Relaxed structures from a DFT study of an adatom of Sb on free-standing monolayer 1T-ZrSe2

They can include metastable forms and reference structures, such as a clean host or a free molecule. Learned potentials proposed many of the starting structures, and made any amorphous part.

A slab (SbSe72Zr36, charge +2, net moment 1 μB), relaxed in rev-vdW-DF2:
109
Lattice="22.6628 0 0 -11.3314 19.6266 0 0 0 19" pbc="T T F"
Se 1.91 1.113 7.073
Se 20.754 1.113 7.072
Se 5.729 1.152 7.126
Se 16.933 1.152 7.125
Se 0 4.365 7.093
Se 3.82 4.376 7.136
Se 18.844 4.376 7.136
Se -1.902 7.632 7.105
Se 1.902 7.632 7.105
Se -3.793 10.897 7.114
Se 0 10.908 7.094
Se 3.793 10.896 7.114
Se 9.459 14.059 7.09
Se 13.205 14.06 7.09
Se -5.681 14.171 7.111
Se -1.893 14.184 7.095
Se 1.893 14.184 7.095
Se 5.682 14.171 7.111
Se 11.332 17.436 7.086
Se -3.782 17.478 7.132
Se 0 17.476 7.133
Se 3.783 17.478 7.131
Se 9.448 1.117 7.186
Se 13.216 1.117 7.186
Se 7.578 4.367 7.204
Se 11.332 4.365 7.228
Se 15.085 4.367 7.204
Se 5.697 7.619 7.159
Se 9.455 7.607 7.209
Se 13.208 7.607 7.209
Se 16.967 7.619 7.159
Se 11.332 10.842 7.179
Se 7.574 10.867 7.157
Se 15.09 10.867 7.156
Se -7.602 17.485 7.161
Se 7.603 17.484 7.16
Zr 0.001 0.052 8.517
Zr 3.909 0.111 8.615
Zr 18.754 0.111 8.613
Zr 9.459 16.177 8.569
Zr 13.203 16.177 8.569
Zr -1.917 3.322 8.668
Zr 1.918 3.322 8.667
Zr -3.772 6.569 8.709
Zr 0 6.561 8.67
Zr 3.772 6.569 8.71
Zr -5.649 9.801 8.72
Zr -1.882 9.825 8.68
Zr 1.882 9.825 8.68
Zr 5.649 9.801 8.721
Zr -7.509 13.029 8.721
Zr 7.51 13.029 8.721
Zr -3.764 13.088 8.677
Zr 0 13.086 8.681
Zr 3.764 13.088 8.677
Zr -1.887 16.345 8.682
Zr 1.887 16.345 8.682
Zr 5.664 16.35 8.685
Zr -5.665 16.35 8.686
Zr 11.332 0.001 8.752
Zr 5.703 3.334 8.792
Zr 9.454 3.277 8.818
Zr 13.209 3.277 8.817
Zr 16.96 3.334 8.792
Zr 11.332 6.526 8.829
Zr 7.565 6.553 8.794
Zr 15.099 6.553 8.794
Zr 9.434 9.773 8.788
Zr 13.229 9.773 8.788
Zr 11.332 12.969 8.769
Zr -3.723 19.619 8.772
Zr 3.724 19.619 8.772
Se 0.001 2.17 10.23
Se -7.587 15.265 10.248
Se 7.588 15.265 10.248
Se 11.332 15.259 10.247
Se 3.755 2.171 10.287
Se 18.909 2.17 10.286
Se -1.871 5.447 10.276
Se 1.872 5.447 10.276
Se -3.753 8.732 10.296
Se 0 8.724 10.263
Se 3.753 8.733 10.296
Se -5.643 12.002 10.299
Se -1.886 12.002 10.265
Se 1.886 12.002 10.266
Se 5.643 12.002 10.299
Se 9.424 11.992 10.336
Se 13.239 11.992 10.336
Se -3.789 15.267 10.269
Se 0 15.262 10.267
Se 3.79 15.268 10.269
Se -9.419 18.468 10.263
Se -5.703 18.548 10.272
Se -1.888 18.505 10.328
Se 1.888 18.505 10.328
Se 5.704 18.548 10.271
Se 9.42 18.468 10.261
Se 7.544 2.171 10.362
Se 11.332 2.152 10.379
Se 15.12 2.171 10.361
Se 5.631 5.472 10.354
Se 9.43 5.453 10.397
Se 13.234 5.453 10.397
Se 17.033 5.472 10.354
Se 7.524 8.732 10.358
Se 11.332 8.727 10.383
Se 15.139 8.732 10.357
Sb 11.331 19.055 11.928

A slab (SbSe72Zr36, charge +1), relaxed in rev-vdW-DF2:
109
Lattice="22.6628 0 0 -11.3314 19.6266 0 0 0 19" pbc="T T F"
Se 0 4.359 7.107
Se -1.894 7.633 7.095
Se 1.895 7.633 7.096
Se 5.69 7.621 7.134
Se 16.974 7.621 7.134
Se -3.79 10.913 7.095
Se 0.001 10.924 7.081
Se 3.791 10.913 7.095
Se 7.568 10.885 7.13
Se 11.332 10.863 7.145
Se 15.096 10.885 7.13
Se 9.461 14.108 7.118
Se 13.202 14.108 7.118
Se -5.682 14.2 7.131
Se -1.897 14.201 7.104
Se 1.898 14.201 7.104
Se 5.683 14.2 7.13
Se 5.661 1.126 7.209
Se 9.429 1.099 7.202
Se 13.235 1.099 7.202
Se 17.003 1.126 7.209
Se 7.553 4.34 7.206
Se 11.332 4.346 7.21
Se 15.11 4.34 7.206
Se 3.808 4.359 7.168
Se 18.856 4.359 7.168
Se 9.452 7.6 7.168
Se 13.211 7.6 7.168
Se -7.603 17.496 7.239
Se -3.803 17.48 7.175
Se 0 17.474 7.151
Se 3.804 17.48 7.175
Se 7.604 17.496 7.239
Se 1.818 1.053 7.284
Se 20.845 1.053 7.284
Se 11.332 17.561 7.29
Zr 9.479 16.208 8.646
Zr 13.185 16.208 8.646
Zr -1.893 3.308 8.714
Zr 1.894 3.308 8.714
Zr -3.759 6.555 8.699
Zr 0 6.561 8.687
Zr 3.76 6.555 8.699
Zr -5.647 9.798 8.692
Zr -1.885 9.825 8.662
Zr 1.886 9.826 8.662
Zr 5.647 9.798 8.692
Zr 9.431 9.775 8.736
Zr 13.233 9.774 8.736
Zr -7.516 13.038 8.717
Zr 7.517 13.038 8.716
Zr -3.769 13.089 8.681
Zr 0 13.088 8.675
Zr 3.77 13.089 8.681
Zr -1.891 16.351 8.708
Zr 1.891 16.351 8.708
Zr 11.332 0.003 8.759
Zr 3.846 0.097 8.754
Zr 18.817 0.097 8.754
Zr 5.684 3.316 8.832
Zr 9.447 3.273 8.805
Zr 13.217 3.273 8.805
Zr 16.98 3.316 8.832
Zr 7.555 6.547 8.756
Zr 11.332 6.525 8.786
Zr 15.109 6.547 8.756
Zr 11.332 12.976 8.761
Zr -5.681 16.349 8.758
Zr 5.682 16.349 8.758
Zr -3.749 19.614 8.807
Zr 3.75 19.614 8.807
Zr 0 0.08 9.027
Se -1.884 5.511 10.297
Se 1.885 5.511 10.297
Se 5.64 5.498 10.348
Se 17.024 5.498 10.348
Se 0 8.749 10.252
Se 7.532 8.733 10.318
Se 11.332 8.727 10.333
Se 15.131 8.733 10.318
Se -3.757 8.752 10.276
Se 3.758 8.752 10.276
Se -5.643 11.991 10.287
Se -1.883 12.001 10.257
Se 1.883 12.001 10.257
Se 5.644 11.991 10.287
Se 9.427 11.969 10.315
Se 13.237 11.969 10.315
Se -7.569 15.22 10.299
Se 7.57 15.22 10.299
Se 11.332 15.207 10.309
Se -3.773 15.251 10.297
Se 0 15.259 10.28
Se 3.774 15.251 10.297
Se -1.88 18.51 10.348
Se 1.881 18.51 10.348
Se 3.757 2.205 10.377
Se 7.556 2.183 10.383
Se 11.332 2.163 10.373
Se 15.108 2.183 10.383
Se 18.907 2.206 10.377
Se 0 2.457 10.41
Se 9.433 5.465 10.365
Se 13.231 5.464 10.365
Se -5.674 18.536 10.355
Se 5.675 18.536 10.355
Se -9.314 18.335 10.482
Se 9.315 18.336 10.482
Sb 11.332 19.191 11.919

A slab (SbSe72Zr36, net moment 1 μB), relaxed in rev-vdW-DF2:
109
Lattice="22.6628 0 0 -11.3314 19.6266 0 0 0 19" pbc="T T F"
Se -1.9 7.616 7.232
Se 1.889 7.617 7.234
Se -3.797 10.899 7.22
Se -0.005 10.899 7.2
Se 3.785 10.9 7.222
Se -5.691 14.183 7.231
Se -1.901 14.182 7.2
Se 1.89 14.182 7.2
Se 5.68 14.183 7.234
Se -3.797 17.464 7.231
Se -0.006 17.465 7.22
Se 3.786 17.464 7.232
Se 1.838 1.068 7.311
Se 5.677 1.132 7.267
Se 9.438 1.115 7.259
Se 13.214 1.114 7.26
Se 16.975 1.13 7.264
Se 20.812 1.069 7.313
Se -0.006 4.323 7.285
Se 3.81 4.362 7.266
Se 7.553 4.369 7.293
Se 11.325 4.375 7.286
Se 15.097 4.368 7.291
Se 18.841 4.361 7.264
Se 5.676 7.627 7.261
Se 9.445 7.632 7.289
Se 13.205 7.631 7.286
Se 16.973 7.626 7.259
Se 7.564 10.898 7.261
Se 11.324 10.901 7.292
Se 15.085 10.896 7.258
Se 9.459 14.146 7.266
Se 13.19 14.145 7.266
Se -7.598 17.471 7.282
Se 7.584 17.47 7.286
Se 11.326 17.501 7.311
Zr 11.326 0.001 8.824
Zr 3.838 0.058 8.805
Zr 18.812 0.06 8.807
Zr 1.966 3.303 8.806
Zr 20.686 3.305 8.807
Zr -0.006 6.548 8.828
Zr -3.788 6.573 8.843
Zr 3.775 6.573 8.847
Zr -5.669 9.818 8.823
Zr -1.892 9.821 8.79
Zr 1.88 9.822 8.791
Zr 5.659 9.817 8.826
Zr -7.539 13.07 8.842
Zr -3.778 13.088 8.79
Zr -0.007 13.088 8.779
Zr 3.766 13.088 8.791
Zr 7.526 13.071 8.847
Zr 9.454 16.273 8.807
Zr 13.201 16.274 8.805
Zr -5.669 16.358 8.827
Zr -1.892 16.355 8.79
Zr 1.88 16.354 8.79
Zr 5.658 16.358 8.828
Zr -3.757 19.621 8.843
Zr 3.745 19.621 8.844
Zr 22.657 0.003 8.941
Zr 5.708 3.302 8.908
Zr 9.451 3.278 8.874
Zr 13.199 3.278 8.873
Zr 16.942 3.303 8.906
Zr 11.325 6.546 8.891
Zr 7.558 6.556 8.875
Zr 15.092 6.557 8.873
Zr 9.433 9.803 8.874
Zr 13.219 9.803 8.874
Zr 11.326 13.033 8.907
Se 11.327 2.162 10.445
Se -1.903 5.475 10.417
Se 1.89 5.474 10.419
Se -3.766 8.747 10.411
Se -0.006 8.737 10.385
Se 3.754 8.747 10.414
Se 7.53 8.737 10.447
Se 15.123 8.737 10.445
Se -5.645 12.001 10.41
Se -1.888 12.001 10.373
Se 1.876 12.001 10.373
Se 5.633 12.002 10.414
Se -7.548 15.252 10.417
Se -3.772 15.263 10.384
Se -0.006 15.261 10.373
Se 3.762 15.263 10.385
Se 7.536 15.253 10.419
Se -5.651 18.537 10.417
Se -1.884 18.515 10.41
Se 1.873 18.515 10.412
Se 5.639 18.538 10.418
Se 3.772 2.184 10.452
Se 7.562 2.169 10.458
Se 15.09 2.17 10.457
Se 18.879 2.185 10.451
Se -0.005 2.419 10.548
Se 5.654 5.474 10.457
Se 9.434 5.453 10.466
Se 13.218 5.453 10.464
Se 16.998 5.474 10.457
Se 11.326 8.73 10.466
Se 9.418 11.993 10.457
Se 13.235 11.993 10.457
Se 11.327 15.268 10.452
Se 9.235 18.422 10.548
Se -9.246 18.422 10.551
Sb 22.656 0.004 11.8

A slab (SbSe72Zr36, charge -1), relaxed in rev-vdW-DF2:
109
Lattice="22.6628 0 0 -11.3314 19.6266 0 0 0 19" pbc="T T F"
Se 9.461 1.054 7.224
Se 7.512 4.367 7.216
Se 11.316 4.354 7.169
Se 15.104 4.368 7.219
Se 13.224 7.649 7.175
Se 9.39 7.662 7.191
Se 11.308 10.93 7.22
Se 15.145 10.906 7.233
Se 13.285 1.033 7.316
Se 5.633 1.082 7.263
Se 3.708 4.371 7.348
Se 5.589 7.649 7.304
Se 17.074 7.612 7.322
Se -3.723 10.872 7.345
Se 7.499 10.951 7.3
Se -5.632 14.155 7.265
Se -1.851 14.152 7.336
Se 9.407 14.21 7.338
Se 13.212 14.201 7.266
Se -7.564 17.45 7.297
Se -3.745 17.425 7.261
Se 0.056 17.413 7.338
Se 1.801 1.074 7.433
Se -0.005 10.888 7.419
Se 3.732 10.926 7.394
Se 1.9 14.187 7.414
Se 5.643 14.258 7.443
Se 11.311 17.524 7.424
Se -1.874 7.587 7.486
Se 1.803 7.609 7.453
Se 3.828 17.463 7.485
Se 17.137 1.001 7.576
Se -0.151 4.305 7.631
Se 19.023 4.312 7.558
Se 7.532 17.619 7.63
Se 20.702 1.133 7.801
Zr 11.325 6.545 8.722
Zr 7.568 0.004 8.815
Zr 5.637 3.264 8.849
Zr 9.416 3.281 8.757
Zr 13.19 3.274 8.796
Zr 16.927 3.322 8.823
Zr 7.543 6.544 8.799
Zr 15.086 6.58 8.807
Zr 9.439 9.816 8.799
Zr 13.194 9.84 8.767
Zr 15.111 13.07 8.823
Zr -5.665 16.356 8.826
Zr 3.801 0.002 8.908
Zr 11.34 0.015 8.866
Zr 5.654 9.822 8.906
Zr 16.99 9.806 8.874
Zr -3.772 13.085 8.893
Zr 7.551 13.084 8.942
Zr 11.317 13.115 8.854
Zr 13.228 16.323 8.913
Zr -1.882 16.355 8.888
Zr 15.139 0.042 9.047
Zr 1.859 3.292 8.981
Zr 3.77 6.547 8.954
Zr -1.908 9.794 9.014
Zr 1.875 9.81 8.999
Zr 0.005 13.081 8.982
Zr 3.779 13.107 8.994
Zr 1.898 16.383 9.007
Zr 9.407 16.377 8.956
Zr -0.02 6.523 9.13
Zr 18.857 6.507 9.052
Zr 5.686 16.387 9.122
Zr -11.273 19.579 9.129
Zr 18.978 0.079 9.536
Zr 20.755 3.213 9.487
Se 9.451 5.454 10.344
Se 11.328 8.711 10.348
Se 7.589 2.18 10.387
Se 11.29 2.215 10.387
Se 5.71 5.441 10.445
Se 13.157 5.485 10.351
Se 7.587 8.701 10.414
Se 15.059 8.738 10.397
Se -5.692 12.003 10.445
Se 9.469 11.96 10.445
Se 13.238 11.962 10.396
Se -7.507 15.236 10.436
Se -5.618 18.512 10.432
Se -1.907 18.557 10.437
Se 3.894 2.149 10.499
Se 14.959 2.275 10.495
Se 16.848 5.523 10.5
Se 3.809 8.721 10.536
Se -1.919 12.022 10.54
Se 5.686 11.967 10.531
Se 11.412 15.183 10.497
Se -3.783 15.272 10.451
Se -0.035 15.285 10.536
Se 1.95 5.441 10.612
Se -3.842 8.771 10.56
Se -0.002 8.762 10.632
Se 1.88 12.001 10.576
Se 3.746 15.245 10.623
Se 7.595 15.217 10.595
Se -9.312 18.455 10.569
Se 1.821 18.571 10.551
Se 0.428 2.084 10.841
Se -1.94 5.554 10.794
Se 9.694 18.21 10.83
Se 5.567 18.523 10.785
Se 18.306 2.435 10.859
Sb 20.51 1.459 11.831
